Relaxed structures: GaAs/In0.25Al0.5Ga0.25As0.1875P0.8125 on GaAs(001)

Each layer is strained to the substrate's lattice, and an alloy is one quasirandom cell.

Bulk In0.25Al0.5Ga0.25As0.1875P0.8125, strained in its (001) plane (8 Al, 3 As, 4 Ga, 4 In and 13 P atoms), relaxed in r2SCAN+rVV10:
32
Lattice="7.9917 0 0 0 7.9917 0 0 0 11.0816" pbc="T T T"
Ga 4.016 0.047 0.64
In 7.965 0.044 0.632
Al 0.012 3.945 0.684
Ga 3.987 3.949 0.691
P 1.997 3.879 2.013
P 5.994 3.901 1.996
As 2.089 0.097 2.105
P 5.896 0.093 2.074
Ga 5.967 2.022 3.462
Al 2.011 2.06 3.508
In 2.012 5.92 3.51
In 5.974 5.971 3.473
P 3.988 2.038 4.841
P 7.991 2.02 4.813
P 4.004 5.975 5.035
P 7.98 5.975 5.011
Al 0.019 0.044 6.185
Ga 3.981 0.053 6.201
Al 0.009 3.951 6.26
Al 3.991 3.959 6.267
P 5.987 3.884 7.528
As 6.001 0.107 7.565
P 2.013 3.984 7.614
As 1.996 0.009 7.652
Al 2.015 2.06 9.008
Al 5.978 2.065 9.004
Al 2.02 5.928 9.027
In 5.979 5.93 9.003
P 7.988 2.119 10.268
P 4.001 2.021 10.35
P 0.094 5.874 10.404
P 3.915 5.976 10.482

A superlattice of the two layers (10 Al, 28 As, 31 Ga, 7 In and 20 P atoms), relaxed in r2SCAN:
96
Lattice="7.9917 0 0 0 7.9917 0 0 0 33.576" pbc="T T T"
Ga 3.999 0.043 0.716
Ga 7.983 0.042 0.704
Ga 7.969 3.965 0.721
Ga 4.011 3.966 0.764
As 1.992 0.03 2.118
As 5.995 0.025 2.132
As 1.984 3.973 2.13
As 6.001 3.977 2.165
Ga 1.993 5.999 3.51
Ga 5.996 6.003 3.532
Ga 1.993 1.999 3.558
Ga 5.996 1.994 3.57
As 0.004 5.999 4.942
As 3.99 5.997 4.937
As 0.002 1.996 4.97
As 3.992 1.997 4.965
Ga 0.001 4.002 6.363
Ga 3.994 4.002 6.363
Ga 0.002 7.988 6.364
Ga 3.993 7.988 6.363
As 1.997 3.998 7.779
As 5.995 3.998 7.777
As 1.996 7.99 7.774
As 5.996 7.99 7.772
Ga 1.995 1.994 9.188
Ga 5.997 1.995 9.189
Ga 1.995 5.998 9.185
Ga 5.998 5.997 9.186
As 0.002 1.992 10.612
As 3.995 1.986 10.595
As 0.002 5.995 10.6
As 3.995 6.004 10.582
Ga 0.006 4.001 12.013
Ga 3.992 4.002 11.971
Ga 0.002 7.982 12.027
Ga 3.997 7.983 12.018
As 2.024 4.007 13.407
As 5.972 4.005 13.384
As 2.004 7.974 13.442
As 5.991 7.974 13.438
Ga 2.022 2.008 14.809
Ga 5.978 2.018 14.792
Ga 5.977 5.962 14.847
Ga 2.023 5.975 14.869
As 7.988 2.097 16.149
As 4.009 1.997 16.239
As 7.984 5.882 16.232
As 4.014 5.984 16.322
Ga 4.049 0.034 17.697
In 7.949 0.029 17.678
Ga 4.004 3.949 17.712
Al 7.987 3.947 17.712
P 1.997 3.891 19.019
P 5.995 3.894 19.04
As 2.093 0.084 19.126
P 5.905 0.096 19.145
Ga 5.97 2.025 20.514
Al 2.012 2.061 20.516
In 2.013 5.916 20.542
In 5.976 5.963 20.519
P 0.012 2.023 21.842
P 3.979 2.041 21.869
P 7.986 5.971 22.046
P 4.001 5.97 22.07
Al 0.024 0.046 23.209
Ga 3.975 0.054 23.227
Al 0.014 3.949 23.29
Al 3.986 3.957 23.297
P 5.987 3.883 24.549
As 6.001 0.109 24.583
P 2.012 3.986 24.641
As 1.993 0.009 24.678
Al 2.012 2.061 26.025
Al 5.978 2.066 26.021
Al 2.017 5.928 26.047
In 5.977 5.932 26.02
P 7.987 2.121 27.28
P 3.998 2.024 27.359
P 0.094 5.875 27.422
P 3.909 5.975 27.497
In 7.969 0.049 28.724
Ga 4.011 0.053 28.726
Al 0.013 3.943 28.778
Ga 3.981 3.947 28.783
P 5.891 0.099 30.148
P 1.995 3.874 30.114
P 5.992 3.901 30.08
As 2.091 0.112 30.2
Ga 5.963 2.02 31.536
In 5.967 5.978 31.539
Al 2.011 2.062 31.621
In 2.011 5.928 31.585
P 4.008 2.033 32.936
P 7.965 2.012 32.892
P 4.004 5.977 33.103
P 7.972 5.992 33.06
